Relaxed surfaces of LaCuZn4 (P-6m2)

Miller indices refer to the conventional cell with roughly a = 5.4 Å, c = 4.2 Å. A slab's termination, or an adsorbate's site, needn't be the most stable one. Unless it was free, the lattice is the bulk crystal's, which may come from another functional.

A (10-10) slab with N added as an adsorbate (Cu4La4NZn16), relaxed in r2SCAN with the first 12 atoms held:
25
Lattice="4.2204 5.3334 0 -4.2204 5.3334 0 0 0 23.3613" pbc="T T F"
Cu 0 2.667 6.91
Cu 0 8 6.91
Zn -2.11 3.958 7.378
Zn 2.11 3.958 7.378
Zn -2.11 6.709 7.378
Zn 2.11 6.709 7.378
Zn 0 0 7.648
Zn 0 5.333 7.648
La 0 2.667 9.649
La 0 8 9.649
Zn -2.11 5.333 9.672
Zn 2.11 5.333 9.672
Cu 0.004 5.327 11.365
Cu -0.004 10.66 11.365
Zn 2.11 6.729 11.776
Zn 2.11 4.048 11.897
Zn -2.11 6.658 11.86
Zn -2.11 4.055 12.02
Zn 0.01 2.784 12.754
Zn -0.01 8.118 12.754
Zn -2.11 7.965 14.138
Zn -2.11 2.706 14.272
La 0.155 5.469 14.472
La 4.065 5.469 14.472
N 2.11 6.252 15.029

A (10-10) slab with N added as an adsorbate (Cu4La4NZn16), relaxed in r2SCAN with the first 12 atoms held:
25
Lattice="4.2204 5.3334 0 -4.2204 5.3334 0 0 0 23.3613" pbc="T T F"
Cu 0 2.667 6.91
Cu 0 8 6.91
Zn -2.11 3.958 7.378
Zn 2.11 3.958 7.378
Zn -2.11 6.709 7.378
Zn 2.11 6.709 7.378
Zn 0 0 7.648
Zn 0 5.333 7.648
La 0 2.667 9.649
La 0 8 9.649
Zn -2.11 5.333 9.672
Zn 2.11 5.333 9.672
Cu 0 5.357 11.289
Cu 0 10.641 11.289
Zn -2.072 4.044 11.96
Zn 2.072 4.044 11.96
Zn -2.148 6.623 11.957
Zn 2.148 6.623 11.957
Zn 0 7.999 12.498
Zn 0 2.668 12.826
La 0 5.584 14.348
Zn -2.088 7.999 14.264
Zn 2.088 7.999 14.264
La 0 10.412 14.349
N 0 7.996 14.558
